Relaxed structures from a DFT study of an O vacancy holding one H in amorphous In-Ga oxide (In:Ga = 1:1)

They can include metastable forms and reference structures, such as a clean host or a free molecule. Learned potentials proposed many of the starting structures, and made any amorphous part.

A periodic cell (Ga36HIn36O107, charge +1), relaxed in r2SCAN:
180
Lattice="13.2311 0 0 0 13.2311 0 0 0 13.2311" pbc="T T T"
O 8.159 9.646 0.016
In 3.006 0.704 0.093
Ga 0.829 3.415 0.064
O 6.646 3.92 0.133
O 6.83 6.72 0.189
In 11.254 1.052 0.342
O 9.083 5.06 0.316
In 4.845 10.682 0.51
O 4.276 8.651 0.817
In 10.902 4.242 0.894
O 1.865 4.644 0.91
O 12.76 2.547 1.041
O 12.503 5.462 0.99
O 4.458 5.843 1.112
O 9.271 11.835 1.12
Ga 0.189 9.21 1.189
O 1.779 7.621 1.279
Ga 7.584 5.178 1.353
O 6.307 11.69 1.486
In 5.988 2.482 1.587
O 12.27 13.052 1.6
O 11.84 10.15 1.666
O 1.97 0.753 1.896
O 9.785 1.347 1.942
Ga 3.373 4.616 1.965
In 5.615 7.474 1.96
In 7.893 10.396 2.004
O 4.061 2.958 2.272
Ga 2.947 8.879 2.294
O 1.491 10.021 2.3
In 0.718 6.054 2.389
O 4.209 0.088 2.582
Ga 9.364 12.891 2.622
O 7.164 3.89 2.71
O 12.881 7.974 2.737
O 3.992 10.465 2.686
In 2.42 11.935 2.741
In 0.115 1.18 2.822
O 7.176 6.384 2.772
Ga 11.066 8.741 2.777
Ga 12.1 11.582 2.815
O 10.343 4.08 2.892
O 9.318 9.239 2.853
Ga 5.953 12.758 2.959
O 6.685 1.248 3.149
O 6.618 9.016 3.178
Ga 3.275 1.588 3.289
O 10.349 6.972 3.322
Ga 10.294 2.351 3.428
O 2.464 5.299 3.399
O 4.015 7.852 3.542
O 7.903 12.113 3.538
O 0.434 12.239 3.639
O 10.657 12.301 3.814
O 1.621 2.215 4.013
O 12.83 5.339 4.022
Ga 10.998 5.435 4.02
In 8.469 7.708 3.994
Ga 6.676 5.003 4.143
O 11.874 1.803 4.223
O 11.82 9.885 4.213
In 5.109 9.849 4.378
Ga 0.052 8.652 4.452
O 4.875 5.054 4.638
Ga 3.419 6.35 4.572
O 9.222 1.559 4.704
O 5.502 11.989 4.668
Ga 7.394 1.816 4.808
O 1.515 7.239 4.846
O 2.65 12.371 4.865
O 4.215 1.593 4.998
O 7.759 6.093 5.218
O 1.177 9.829 5.282
In 10.919 0.324 5.531
O 6.89 3.482 5.501
Ga 1.028 11.651 5.469
Ga 0.187 6.053 5.62
In 7.512 11.971 5.607
Ga 4.189 13.028 5.574
Ga 1.427 2.763 5.717
O 10.574 4.808 5.691
O 9.333 8.745 5.709
O 12.309 7.668 5.777
In 4.737 3.402 6.014
In 10.837 10.261 5.958
O 3.99 9.686 6.11
O 12.584 12.296 6.105
O 6.936 0.659 6.185
O 6.814 10.085 6.18
O 0.18 4.023 6.32
O 3.53 6.735 6.403
In 8.619 4.74 6.493
In 2.308 8.518 6.454
O 9.523 11.96 6.503
O 2.753 3.61 6.739
O 1.436 1.359 6.998
In 11.482 3.357 6.967
Ga 8.091 8.891 6.99
O 11.743 1.296 7.263
O 9.433 2.981 7.291
O 0.554 6.457 7.417
O 1.502 11.606 7.438
O 4.448 12.847 7.385
Ga 0.057 0.172 7.467
Ga 12.632 8.006 7.62
In 5.308 9.417 7.633
O 11.98 9.856 7.658
O 6.751 7.929 7.751
O 4.688 2.475 8.025
Ga 4.037 6.215 8.076
In 6.084 0.773 8.171
Ga 2.816 2.079 8.181
O 8.763 5.814 8.23
O 1.129 8.866 8.239
In 0.887 4.643 8.308
O 5.556 5.24 8.33
Ga 8.991 11.714 8.343
O 8.882 9.819 8.358
O 7.27 12.239 8.581
O 4.059 7.99 8.739
O 12.05 4.313 8.836
Ga 0.388 10.714 8.804
In 3.122 12.018 8.767
O 7.109 2.5 8.932
Ga 8.938 2.558 8.967
O 11.441 7.563 8.963
O 13.07 12.582 9.104
O 2.591 5.68 9.187
In 7.188 6.622 9.324
O 4.869 10.527 9.339
O 1.741 3.063 9.423
Ga 5.817 3.735 9.379
O 2.593 0.702 9.479
In 10.642 9.452 9.476
O 10.333 11.579 9.521
O 9.491 0.933 9.644
In 10.303 5.953 9.612
In 2.178 7.779 9.734
In 11.416 0.008 10.119
O 1.972 10.9 10.117
O 9.622 3.768 10.171
O 5.489 0.345 10.29
O 12.552 9.981 10.255
O 8.947 7.518 10.466
In 6.345 11.694 10.471
Ga 1.276 1.254 10.714
O 12.672 1.635 10.708
O 6.955 4.883 10.679
Ga 4.84 9.058 10.677
In 11.762 3.516 10.836
O 6.104 7.7 10.825
O 4.796 3.221 10.861
In 2.686 4.102 10.977
O 0.816 7.451 11.214
Ga 8.769 0.498 11.321
O 11.129 5.466 11.45
O 3.231 8.601 11.369
Ga 5.709 1.682 11.541
O 8.049 12.073 11.581
O 0.454 4.385 11.71
O 3.667 5.729 11.7
Ga 13.174 9.077 11.668
O 7.598 1.834 11.8
O 5.645 10.288 11.843
H 10.369 10.292 11.848
Ga 1.886 11.401 11.917
In 8.484 3.786 11.957
O 1.385 13.164 12.006
O 10.425 13.19 12.03
In 7.812 8.033 12.107
O 2.103 2.398 12.217
In 5.601 5.386 12.267
In 12.749 6.287 12.351
O 10.535 2.84 12.6
Ga 9.289 11.09 12.657
O 0.921 10.127 12.794
In 3.043 7.232 12.951
O 12.358 8.229 13.09
O 5.013 1.373 13.208
O 3.252 11.817 13.159

A periodic cell (Ga36HIn36O107, charge +1), relaxed in HSE06:
180
Lattice="13.2311 0 0 0 13.2311 0 0 0 13.2311" pbc="T T T"
O 8.102 9.625 0.012
In 3 0.707 0.087
Ga 0.834 3.423 0.064
O 6.631 3.888 0.142
O 6.787 6.681 0.198
In 11.262 1.075 0.337
O 9.055 5.041 0.316
In 4.835 10.689 0.514
O 4.311 8.655 0.842
In 10.893 4.289 0.879
O 12.784 2.533 1.031
O 1.853 4.625 0.96
O 12.508 5.475 0.973
O 9.249 11.797 1.114
O 4.446 5.844 1.156
Ga 0.195 9.22 1.177
O 1.805 7.606 1.273
Ga 7.556 5.166 1.351
O 6.298 11.654 1.51
In 5.973 2.47 1.602
O 12.276 13.062 1.578
O 11.853 10.145 1.68
O 1.99 0.743 1.894
O 9.78 1.322 1.924
Ga 3.361 4.612 2.002
In 5.611 7.461 2.002
In 7.886 10.37 2.016
O 4.062 2.959 2.295
Ga 2.949 8.875 2.297
O 1.512 10.027 2.255
In 0.718 6.057 2.387
O 4.213 0.079 2.6
Ga 9.366 12.867 2.599
O 7.136 3.891 2.706
O 12.902 7.982 2.741
O 3.984 10.46 2.7
In 2.426 11.93 2.746
In 0.133 1.18 2.793
O 7.18 6.377 2.776
Ga 11.076 8.737 2.781
O 9.311 9.186 2.815
Ga 12.116 11.599 2.787
O 10.373 4.066 2.875
Ga 5.956 12.75 2.961
O 6.695 1.236 3.144
O 6.614 9.005 3.203
Ga 3.277 1.576 3.294
O 10.368 6.96 3.338
Ga 10.301 2.332 3.397
O 2.459 5.318 3.424
O 7.914 12.097 3.534
O 4.008 7.849 3.55
O 0.448 12.23 3.618
O 10.668 12.295 3.786
O 1.626 2.197 4.018
Ga 11.014 5.416 4.017
O 12.843 5.356 4.028
In 8.485 7.677 3.988
O 11.881 1.775 4.17
Ga 6.676 4.985 4.155
O 11.798 9.862 4.225
In 5.104 9.85 4.374
Ga 0.043 8.646 4.468
Ga 3.42 6.355 4.596
O 9.239 1.561 4.691
O 4.88 5.059 4.66
O 5.511 11.978 4.668
Ga 7.411 1.804 4.808
O 1.511 7.248 4.883
O 2.658 12.365 4.865
O 4.225 1.578 4.995
O 7.775 6.067 5.209
O 1.18 9.834 5.263
In 10.948 0.313 5.488
O 6.884 3.463 5.492
Ga 1.04 11.653 5.471
Ga 0.187 6.059 5.636
In 7.519 11.963 5.591
Ga 4.198 13.02 5.57
Ga 1.43 2.767 5.713
O 10.587 4.8 5.687
O 9.287 8.73 5.707
O 12.309 7.667 5.793
In 10.796 10.206 5.947
In 4.743 3.38 5.994
O 4.009 9.655 6.103
O 12.633 12.342 6.091
O 6.958 0.641 6.181
O 6.815 10.11 6.223
O 0.191 4.024 6.329
O 3.515 6.745 6.423
In 8.647 4.769 6.508
In 2.303 8.541 6.455
O 9.528 11.935 6.477
O 2.775 3.592 6.719
O 1.437 1.375 7.002
In 11.482 3.372 6.981
Ga 8.076 8.903 7.012
O 11.728 1.317 7.207
O 9.436 3.022 7.313
O 0.511 6.442 7.443
O 1.546 11.574 7.444
O 4.459 12.859 7.382
Ga 0.039 0.222 7.454
Ga 12.625 8.002 7.635
In 5.298 9.41 7.642
O 11.983 9.863 7.616
O 6.749 7.945 7.786
O 4.702 2.479 8.013
Ga 4.026 6.226 8.091
In 6.097 0.775 8.166
Ga 2.826 2.097 8.169
O 8.75 5.821 8.25
O 1.127 8.861 8.232
In 0.873 4.644 8.324
Ga 8.987 11.727 8.318
O 5.538 5.256 8.376
O 8.909 9.83 8.354
O 7.283 12.259 8.605
O 12.065 4.284 8.842
O 4.04 8.002 8.753
Ga 0.445 10.745 8.809
In 3.136 12.048 8.764
O 7.111 2.497 8.931
Ga 8.937 2.584 8.981
O 11.379 7.609 8.955
O 13.074 12.614 9.076
O 2.582 5.688 9.197
In 7.158 6.609 9.346
O 4.873 10.527 9.333
O 1.763 3.082 9.412
Ga 5.809 3.721 9.373
In 10.712 9.549 9.402
O 2.597 0.722 9.467
O 10.338 11.633 9.487
O 9.511 0.968 9.652
In 10.258 6.004 9.658
In 2.162 7.766 9.735
In 11.43 0.035 10.117
O 2.005 10.931 10.121
O 9.619 3.786 10.193
O 12.573 10.05 10.239
O 5.497 0.347 10.291
O 8.851 7.405 10.53
In 6.335 11.699 10.472
Ga 1.285 1.268 10.707
O 12.685 1.66 10.688
O 6.94 4.857 10.691
Ga 4.802 9.063 10.679
In 11.762 3.535 10.836
O 6.072 7.718 10.832
O 4.795 3.205 10.856
In 2.687 4.094 10.976
O 0.677 7.478 11.071
Ga 8.782 0.494 11.31
O 11.158 5.482 11.439
O 3.212 8.536 11.387
Ga 5.713 1.676 11.547
Ga 13.157 9.098 11.646
O 8.046 12.075 11.57
O 0.473 4.401 11.718
O 7.605 1.825 11.797
O 3.667 5.68 11.755
O 5.583 10.32 11.833
H 10.342 10.293 11.835
Ga 1.888 11.414 11.922
O 10.445 0.001 12.017
In 8.477 3.774 11.96
O 1.409 13.179 11.993
In 7.752 8.001 12.131
O 2.104 2.406 12.214
In 5.6 5.328 12.265
In 12.774 6.301 12.338
O 10.56 2.871 12.613
Ga 9.234 11.053 12.654
O 0.905 10.143 12.768
In 3.13 7.205 13.007
O 12.39 8.235 13.085
O 5.002 1.373 13.209
O 3.247 11.823 13.172

A periodic cell (Ga36HIn36O107, net moment 1 μB), relaxed in r2SCAN:
180
Lattice="13.2311 0 0 0 13.2311 0 0 0 13.2311" pbc="T T T"
O 5.093 1.375 0.002
Ga 0.936 3.453 0.022
O 3.279 11.777 0.014
In 3.07 0.703 0.092
O 6.811 3.869 0.24
O 6.911 6.682 0.196
O 7.734 9.577 0.152
In 11.435 11.912 0.207
O 9.258 5.081 0.416
In 4.909 10.641 0.554
O 1.981 4.718 0.837
O 4.335 8.579 0.817
In 11.108 4.019 0.855
O 12.499 5.561 0.871
O 12.913 2.733 1.119
O 9.386 11.682 1.092
O 4.662 5.679 1.23
Ga 0.317 9.112 1.203
O 1.802 7.632 1.263
Ga 7.767 5.091 1.449
O 6.374 11.693 1.52
In 6.044 2.475 1.654
O 11.945 10.205 1.656
O 1.917 0.676 1.846
O 12.081 12.94 1.803
In 5.688 7.412 1.946
O 9.486 1.281 2.016
Ga 3.421 4.583 1.988
In 7.864 10.34 2.192
O 4.052 2.89 2.254
In 0.733 5.97 2.293
Ga 3.031 8.818 2.292
O 1.56 9.96 2.341
O 4.175 0.061 2.541
In 0.025 1.262 2.626
Ga 9.402 12.835 2.632
O 12.896 7.95 2.697
O 9.357 9.068 2.655
O 4.062 10.426 2.684
In 2.443 11.896 2.728
O 7.268 3.828 2.827
O 10.396 4.006 2.837
O 7.25 6.334 2.785
Ga 11.102 8.616 2.763
Ga 5.918 12.755 2.965
Ga 12.156 11.488 3.074
O 6.621 1.226 3.235
Ga 3.217 1.549 3.266
O 6.65 8.946 3.291
Ga 10.183 2.278 3.36
O 2.463 5.269 3.386
O 10.394 6.914 3.408
O 4.062 7.799 3.545
O 7.94 12.048 3.57
O 0.505 12.166 3.703
O 1.557 2.177 3.948
O 10.589 12.143 3.948
Ga 11.023 5.321 3.995
O 12.858 5.287 3.952
In 8.509 7.65 4.006
O 11.807 1.713 4.108
Ga 6.683 4.991 4.181
O 11.832 9.812 4.177
Ga 0.1 8.578 4.445
In 5.099 9.823 4.434
O 4.865 5.011 4.593
Ga 3.419 6.319 4.578
O 5.498 11.991 4.655
O 9.214 1.63 4.818
Ga 7.387 1.852 4.839
O 1.542 7.2 4.822
O 2.707 12.26 4.871
O 4.138 1.568 4.978
O 7.743 6.096 5.263
O 1.132 9.746 5.383
In 10.885 0.369 5.528
Ga 1.06 11.588 5.473
O 6.855 3.496 5.564
Ga 0.212 5.98 5.566
O 9.247 8.897 5.623
In 7.471 12.022 5.647
Ga 4.189 13.021 5.585
Ga 1.367 2.729 5.653
O 10.549 4.761 5.679
O 12.294 7.573 5.689
In 10.785 10.409 5.858
In 4.666 3.388 5.985
O 3.921 9.626 6.115
O 12.519 12.235 6.075
O 6.865 0.697 6.196
O 6.706 10.155 6.197
O 0.138 4.011 6.274
O 3.551 6.642 6.43
In 8.596 4.711 6.52
In 2.287 8.381 6.552
O 9.468 12.028 6.554
O 2.669 3.596 6.675
O 1.391 1.325 6.937
Ga 8.001 8.965 6.921
In 11.464 3.351 6.993
O 11.737 1.286 7.242
O 9.424 2.978 7.346
O 0.62 6.47 7.343
Ga 0.029 0.14 7.426
O 1.423 11.611 7.407
O 4.452 12.798 7.388
Ga 12.572 7.951 7.512
O 11.842 9.832 7.57
O 6.679 7.962 7.686
In 5.21 9.416 7.671
O 4.611 2.467 7.935
Ga 2.777 2.054 8.129
In 6.021 0.889 8.168
O 8.716 5.887 8.207
Ga 3.919 6.274 8.209
O 0.955 8.917 8.203
In 0.931 4.632 8.27
O 8.754 9.851 8.332
Ga 8.98 11.736 8.389
O 5.528 5.411 8.528
Ga 0.094 10.666 8.581
O 7.286 12.375 8.597
O 3.733 8.105 8.682
In 3.048 11.972 8.713
O 12.092 4.318 8.806
O 11.334 7.504 8.761
O 7.08 2.635 8.917
Ga 8.914 2.565 9.028
O 12.948 12.469 9.02
O 2.593 5.515 9.205
In 7.187 6.741 9.306
O 4.87 10.603 9.346
O 2.555 0.636 9.386
O 1.767 3 9.433
In 10.461 9.301 9.442
In 10.335 5.877 9.511
Ga 5.971 3.95 9.562
O 10.29 11.508 9.594
O 9.509 0.98 9.759
In 2.011 8.514 9.971
In 11.41 0.028 10.107
O 9.633 3.861 10.098
O 1.96 10.779 10.113
O 12.459 9.758 10.177
O 5.449 0.522 10.277
In 6.329 11.912 10.426
O 12.745 1.634 10.498
O 9.079 7.688 10.463
Ga 1.343 1.325 10.676
O 6.234 7.962 10.746
In 11.823 3.506 10.839
O 7.071 5.05 10.796
Ga 4.965 9.27 10.775
In 2.691 4.228 10.935
O 4.919 3.339 10.969
O 11.232 5.556 11.322
O 1.274 7.251 11.415
Ga 8.945 0.646 11.549
O 3.371 8.921 11.521
Ga 5.805 1.769 11.586
O 0.499 4.376 11.673
O 3.815 5.774 11.73
O 7.921 12.332 11.723
O 7.682 1.959 11.776
H 9.873 10.226 11.902
O 5.694 10.574 11.854
Ga 2.011 11.376 11.911
O 1.535 13.155 11.916
In 8.661 3.883 12.001
Ga 12.539 9.783 11.961
O 10.589 13.199 12.045
In 7.887 7.946 12.134
O 2.195 2.419 12.195
In 12.815 6.415 12.232
O 10.54 2.905 12.437
In 5.631 5.256 12.453
Ga 8.704 10.991 12.68
In 2.943 7.286 12.792
O 0.86 10.268 12.822
O 12.344 8.334 13.061

A periodic cell (Ga36HIn36O107, net moment 1 μB), relaxed in HSE06:
180
Lattice="13.2311 0 0 0 13.2311 0 0 0 13.2311" pbc="T T T"
O 5.075 1.39 0.006
Ga 0.941 3.47 0.018
In 3.06 0.711 0.092
O 7.785 9.564 0.134
O 6.802 3.858 0.24
O 6.899 6.679 0.202
In 11.434 11.928 0.211
O 9.24 5.068 0.425
In 4.888 10.644 0.558
O 4.335 8.575 0.816
In 11.117 4.053 0.854
O 1.972 4.706 0.878
O 12.515 5.577 0.861
O 12.916 2.748 1.109
O 9.391 11.675 1.085
O 1.799 7.626 1.248
Ga 0.308 9.118 1.204
O 4.702 5.635 1.274
Ga 7.743 5.094 1.447
O 6.361 11.66 1.532
In 6.028 2.482 1.664
O 11.939 10.198 1.666
O 1.923 0.67 1.849
O 12.136 12.924 1.789
O 9.49 1.258 2.014
Ga 3.42 4.579 2.008
In 5.67 7.396 1.958
In 7.861 10.318 2.175
O 4.049 2.885 2.276
In 0.736 5.975 2.297
Ga 3.027 8.809 2.279
O 1.575 9.964 2.3
O 4.165 0.043 2.555
In 0.031 1.28 2.594
Ga 9.389 12.819 2.629
O 12.902 7.961 2.708
O 9.35 9.064 2.674
O 4.051 10.417 2.684
O 7.248 3.833 2.819
O 10.421 3.996 2.833
O 7.243 6.336 2.79
Ga 11.101 8.622 2.774
In 2.44 11.887 2.751
Ga 5.91 12.747 2.96
Ga 12.165 11.484 3.071
O 6.625 1.215 3.224
Ga 3.213 1.536 3.271
Ga 10.188 2.267 3.341
O 6.637 8.942 3.278
O 2.463 5.285 3.394
O 10.395 6.913 3.413
O 4.051 7.79 3.534
O 7.941 12.022 3.561
O 0.517 12.123 3.71
O 10.597 12.143 3.926
O 1.554 2.159 3.955
Ga 11.027 5.319 3.995
O 12.859 5.307 3.957
In 8.509 7.634 4.001
O 11.81 1.69 4.066
Ga 6.678 4.977 4.186
O 11.819 9.804 4.192
In 5.099 9.82 4.416
Ga 0.089 8.568 4.467
O 4.866 5.003 4.616
Ga 3.423 6.318 4.588
O 5.5 11.979 4.648
O 9.223 1.622 4.804
Ga 7.395 1.837 4.838
O 1.534 7.199 4.849
O 2.707 12.246 4.886
O 4.14 1.544 4.974
O 7.751 6.077 5.254
O 1.133 9.735 5.387
In 10.904 0.359 5.489
Ga 1.059 11.576 5.483
O 6.854 3.478 5.553
Ga 0.214 5.978 5.581
O 9.22 8.875 5.626
In 7.472 12.013 5.624
Ga 4.193 13.003 5.589
Ga 1.363 2.724 5.654
O 10.551 4.757 5.676
O 12.293 7.568 5.711
In 10.75 10.371 5.854
In 4.666 3.357 5.967
O 3.942 9.587 6.093
O 12.536 12.251 6.072
O 6.875 0.676 6.193
O 6.705 10.169 6.211
O 0.144 4.011 6.28
O 3.533 6.631 6.434
In 8.611 4.733 6.527
O 9.46 11.998 6.529
In 2.289 8.384 6.556
O 2.679 3.572 6.665
O 1.381 1.327 6.943
Ga 7.985 8.975 6.929
In 11.462 3.367 7.002
O 11.724 1.307 7.184
Ga 0.002 0.169 7.413
O 9.426 3.02 7.369
O 0.596 6.453 7.365
O 1.425 11.582 7.416
O 4.454 12.772 7.393
Ga 12.567 7.937 7.532
O 11.826 9.831 7.554
O 6.668 7.981 7.704
In 5.198 9.423 7.666
O 4.61 2.428 7.897
Ga 2.776 2.058 8.121
In 6.025 0.884 8.168
O 8.695 5.89 8.227
Ga 3.905 6.273 8.208
O 0.938 8.918 8.202
In 0.923 4.628 8.285
O 8.765 9.851 8.328
Ga 8.973 11.733 8.368
Ga 0.061 10.677 8.535
O 5.514 5.427 8.565
O 3.695 8.112 8.642
O 7.299 12.395 8.624
In 3.028 11.991 8.71
O 12.104 4.293 8.81
O 11.305 7.521 8.767
O 7.075 2.642 8.928
Ga 8.911 2.597 9.044
O 12.928 12.483 8.992
O 2.598 5.494 9.207
In 7.166 6.749 9.308
O 2.548 0.645 9.381
O 1.777 3.003 9.432
In 10.465 9.328 9.436
O 4.904 10.585 9.35
Ga 5.995 3.97 9.59
In 10.289 5.923 9.555
O 10.287 11.532 9.568
O 9.532 1.02 9.77
In 2.02 8.56 9.957
In 11.412 0.036 10.113
O 9.616 3.895 10.122
O 2.007 10.798 10.13
O 12.449 9.793 10.164
O 5.465 0.525 10.285
In 6.327 11.918 10.434
O 12.743 1.644 10.496
O 9.072 7.686 10.482
Ga 1.341 1.343 10.673
In 11.831 3.528 10.835
O 7.061 5.063 10.821
O 6.247 7.967 10.752
Ga 4.995 9.286 10.787
In 2.701 4.221 10.931
O 4.923 3.34 10.966
O 11.272 5.58 11.299
O 1.264 7.3 11.391
Ga 8.94 0.632 11.529
O 3.399 8.896 11.492
Ga 5.804 1.773 11.595
O 0.515 4.393 11.674
O 7.935 12.314 11.707
O 7.687 1.95 11.786
O 3.787 5.742 11.803
Ga 12.559 9.783 11.945
H 9.922 10.242 11.891
O 5.701 10.587 11.87
Ga 2.008 11.404 11.913
O 1.543 13.18 11.915
In 8.662 3.865 12.023
O 10.585 13.194 12.038
In 7.881 7.925 12.141
O 2.193 2.431 12.195
In 12.836 6.428 12.227
O 10.569 2.952 12.439
In 5.623 5.252 12.475
Ga 8.73 10.985 12.667
In 2.919 7.313 12.765
O 0.859 10.288 12.807
O 12.362 8.345 13.049
O 3.295 11.798 13.218

A periodic cell (Ga36HIn36O107, charge -1), relaxed in r2SCAN:
180
Lattice="13.2311 0 0 0 13.2311 0 0 0 13.2311" pbc="T T T"
In 3.187 0.624 0.135
Ga 0.934 3.391 0.075
O 6.745 3.888 0.112
O 7.007 6.632 0.099
O 9.195 4.988 0.338
In 11.244 1.135 0.378
In 5.158 10.507 0.396
O 6.928 9.244 0.689
O 4.215 8.609 0.798
In 11.061 4.311 0.888
O 12.504 5.713 0.888
O 1.891 4.644 0.984
O 12.805 2.634 1.107
O 4.641 5.843 1.202
Ga 0.313 9.15 1.168
Ga 7.649 5.187 1.311
O 1.756 7.656 1.277
O 9.182 11.856 1.267
O 6.336 11.787 1.536
In 6.037 2.532 1.589
O 11.956 10.188 1.65
O 12.28 13.086 1.551
In 5.811 7.614 1.795
O 1.993 0.726 1.855
O 9.769 1.386 1.951
Ga 3.463 4.7 1.983
In 7.839 10.437 2.208
O 4.091 2.991 2.265
Ga 3.034 8.891 2.286
O 1.579 10.052 2.264
In 0.758 6.06 2.353
O 9.325 9.098 2.517
O 4.208 0.128 2.584
O 7.21 3.919 2.725
O 7.221 6.406 2.738
Ga 11.094 8.773 2.74
O 4.08 10.482 2.703
Ga 9.295 12.98 2.73
In 0.146 1.189 2.796
O 12.905 8.014 2.752
Ga 12.109 11.618 2.794
In 2.48 11.924 2.778
O 10.427 4.13 2.882
Ga 5.932 12.784 3.01
O 6.701 1.266 3.159
Ga 3.293 1.635 3.27
Ga 10.312 2.409 3.412
O 2.521 5.368 3.414
O 10.4 7.016 3.379
O 6.695 9.013 3.441
O 4.041 7.917 3.604
O 0.437 12.258 3.625
O 7.918 12.13 3.701
O 10.674 12.34 3.788
In 8.48 7.724 3.933
O 1.63 2.192 4.004
O 12.871 5.349 3.99
Ga 11.04 5.48 4.041
Ga 6.673 5.059 4.12
O 11.886 1.822 4.195
O 11.739 9.89 4.241
In 5.083 9.849 4.443
Ga 0.003 8.675 4.485
Ga 3.457 6.42 4.624
O 9.22 1.583 4.652
O 4.89 5.09 4.695
O 5.487 12.042 4.721
Ga 7.392 1.862 4.808
O 1.554 7.238 4.917
O 2.636 12.391 4.882
O 4.205 1.644 4.996
O 7.774 6.112 5.219
O 1.155 9.831 5.294
In 10.923 0.348 5.508
O 6.893 3.519 5.508
Ga 1.004 11.663 5.461
Ga 0.237 6.031 5.608
O 9.245 8.848 5.571
Ga 4.168 13.083 5.584
Ga 1.435 2.682 5.726
O 10.589 4.863 5.71
O 12.314 7.619 5.763
In 7.482 12.03 5.792
In 10.736 10.319 6.017
In 4.73 3.444 6.062
O 12.566 12.296 6.107
O 6.932 0.746 6.215
O 3.936 9.745 6.176
O 6.747 10.133 6.226
O 0.213 3.997 6.258
In 8.598 4.755 6.496
O 3.591 6.781 6.511
In 2.3 8.507 6.518
O 9.581 12.153 6.57
O 2.716 3.552 6.761
In 11.527 3.36 6.879
Ga 8.096 9.009 6.949
O 1.408 1.306 7.037
O 11.749 1.339 7.195
O 9.478 3.006 7.235
O 0.504 6.38 7.432
O 1.453 11.583 7.419
O 4.393 12.939 7.393
Ga 13.196 0.18 7.52
Ga 12.609 7.941 7.607
O 11.965 9.801 7.613
In 5.289 9.41 7.652
O 6.879 8.077 7.917
O 4.673 2.494 8.039
O 9.187 10 8.025
In 6.074 0.808 8.185
Ga 2.821 2.002 8.235
In 1.049 4.575 8.239
O 1.078 8.852 8.219
O 8.827 5.778 8.291
Ga 4.035 6.299 8.259
O 5.637 5.349 8.397
Ga 9.177 11.954 8.5
O 7.299 12.156 8.466
Ga 0.167 10.659 8.557
In 3.077 11.946 8.712
O 7.151 2.558 8.816
O 12.159 4.189 8.808
O 11.327 7.466 8.848
Ga 8.982 2.408 8.859
O 4.089 8.076 8.867
O 12.842 12.416 9.029
O 2.749 5.37 9.163
O 4.759 10.62 9.28
O 9.299 0.641 9.364
Ga 5.922 3.813 9.388
In 10.573 5.609 9.357
In 7.314 6.673 9.411
O 2.591 0.6 9.503
O 1.688 2.925 9.49
In 10.439 9.249 9.562
O 10.236 11.368 9.914
O 9.789 3.493 10.118
O 1.938 10.851 10.13
O 12.691 9.585 10.204
O 5.588 0.373 10.272
In 1.534 8.694 10.297
In 6.329 11.652 10.327
O 8.806 8.062 10.524
Ga 4.778 8.857 10.513
O 7.142 4.862 10.667
Ga 1.378 1.234 10.829
O 4.9 3.248 10.841
In 11.916 3.337 10.855
In 2.68 4.15 10.949
O 5.969 7.427 10.89
In 11.9 12.464 10.891
O 12.723 1.351 10.959
Ga 8.719 0.509 11.113
O 11.182 5.438 11.314
O 1.254 7.012 11.431
Ga 5.793 1.727 11.525
O 3.262 8.856 11.495
O 5.96 10.003 11.555
O 7.86 12.203 11.649
O 7.685 1.906 11.665
O 0.434 4.257 11.734
In 8.622 3.809 11.919
O 3.734 5.627 11.852
Ga 12.488 10.145 12.046
Ga 2.148 11.309 11.95
In 7.511 8.367 12.134
O 1.616 13.074 12.065
In 5.701 5.397 12.237
In 12.667 6.535 12.215
O 10.204 13.19 12.165
O 2.221 2.37 12.265
H 9.517 10.036 12.433
O 10.649 2.868 12.608
O 1.009 10.111 12.74
Ga 9.271 11.548 12.714
In 2.927 7.231 12.837
O 12.293 8.491 12.958
O 3.649 11.75 12.962
O 5.137 1.387 13.204
